Relaxed structures: Fm-3m NaBr(110) on I-42d CuInSe2(110)

2 cells of NaBr(110) on 1 of CuInSe2(110), with [1-12] along [1-11]; the film is strained by −1.4% and −1.8% in the plane and +1.4% along its normal. The learned potential PET-MAD placed the film on the substrate, for up to three pairs of terminations. DFT then relaxed up to 6 Å on each side of the interface, with the rest of the substrate held and the rest of the film rigid, and the same atoms of each slab alone.

The interface (18 Br, 11 Cu, 11 In, 18 Na and 22 Se atoms), relaxed in r2SCAN+rVV10:
80
Lattice="7.1032 0 0 -2.3901 6.689 0 0 0 53.76" pbc="T T F"
Se 2.552 0.927 6.966
Se 4.715 4.078 7.133
In -1.908 6.515 7.837
Cu 2.667 3.074 7.854
Cu 3.309 0.126 9.075
Se 1.193 4.343 9.178
In 5.916 3.265 9.279
Se 5.732 0.689 9.41
Se 2.285 0.762 11.178
In 2.359 3.377 11.302
Cu 4.705 6.684 11.285
Se 4.801 4.273 11.436
Se 5.988 0.937 13.226
In 3.552 0 13.35
Cu -1.195 3.345 13.35
Se 1.099 4.08 13.473
Se 4.65 4.08 15.272
In 0 0 15.396
Cu 2.357 3.345 15.396
Se 2.436 0.937 15.519
Se 1.241 4.282 17.318
Cu 3.552 0 17.441
In -1.195 3.345 17.441
Se 5.845 0.735 17.565
Se 2.294 0.735 19.363
Cu 0 0 19.487
In 2.357 3.345 19.487
Se 4.793 4.282 19.61
Se 5.988 0.937 21.409
In 3.552 0 21.533
Cu -1.195 3.345 21.533
Se 1.099 4.08 21.656
Se 4.64 4.085 23.439
In 0.004 0.007 23.581
Cu 2.353 3.342 23.571
Se 2.441 0.942 23.706
Se 1.182 4.367 25.419
In 5.894 3.328 25.6
Cu 3.507 0.087 25.698
Se 5.843 0.731 25.744
In 2.371 3.211 27.359
Cu -2.139 6.621 27.383
Se 2.463 0.701 27.738
Se 4.756 4.235 27.742
Br 1.495 3.978 29.841
Br 6.313 0.584 29.884
Na 4.028 2.141 29.981
Na -0.843 5.654 29.997
Na 0.367 2.215 31.964
Br 5.112 3.917 32.021
Na 2.778 5.632 31.968
Br 2.764 0.582 32.057
Br 6.311 0.583 34.124
Na 3.937 2.26 34.139
Br 1.562 3.928 34.075
Na -0.813 5.593 34.136
Br 2.757 0.584 36.231
Na 0.384 2.256 36.231
Br 5.114 3.928 36.231
Na 2.74 5.6 36.231
Br 6.309 0.584 38.342
Na 3.935 2.256 38.342
Br 1.562 3.928 38.342
Na -0.811 5.6 38.342
Br 2.757 0.584 40.453
Na 0.384 2.256 40.453
Br 5.114 3.928 40.453
Na 2.74 5.6 40.453
Na 3.936 2.255 42.529
Na -0.811 5.6 42.529
Br 6.312 0.583 42.581
Br 1.566 3.928 42.581
Br 2.765 0.58 44.631
Br 5.121 3.925 44.631
Na 0.396 2.259 44.764
Na 2.753 5.603 44.764
Na 3.944 2.252 46.602
Na -0.803 5.596 46.602
Br 6.321 0.581 46.84
Br 1.574 3.926 46.84

The strained slab of Fm-3m NaBr(110) alone (18 Br and 18 Na atoms), relaxed in r2SCAN+rVV10:
36
Lattice="7.1032 0 0 -2.3901 6.689 0 0 0 30.24" pbc="T T F"
Br 6.309 0.598 6.622
Br 1.566 3.942 6.623
Na 3.929 2.266 6.848
Na -0.814 5.611 6.853
Na 0.387 2.274 8.689
Na 2.745 5.62 8.689
Br 2.754 0.594 8.828
Br 5.111 3.936 8.826
Br 6.303 0.592 10.883
Na 3.93 2.265 10.935
Br 1.556 3.94 10.885
Na -0.818 5.607 10.937
Br 2.746 0.594 13.009
Na 0.372 2.266 13.009
Br 5.102 3.939 13.009
Na 2.729 5.611 13.009
Br 6.297 0.594 15.12
Na 3.924 2.266 15.12
Br 1.55 3.939 15.12
Na -0.823 5.611 15.12
Br 2.746 0.594 17.231
Na 0.372 2.266 17.231
Br 5.102 3.939 17.231
Na 2.729 5.611 17.231
Na 3.924 2.266 19.307
Na -0.822 5.61 19.307
Br 6.301 0.594 19.36
Br 1.554 3.938 19.36
Br 2.753 0.591 21.409
Br 5.11 3.935 21.409
Na 0.385 2.269 21.542
Na 2.741 5.614 21.542
Na 3.932 2.262 23.38
Na -0.814 5.607 23.38
Br 6.309 0.592 23.618
Br 1.562 3.936 23.618
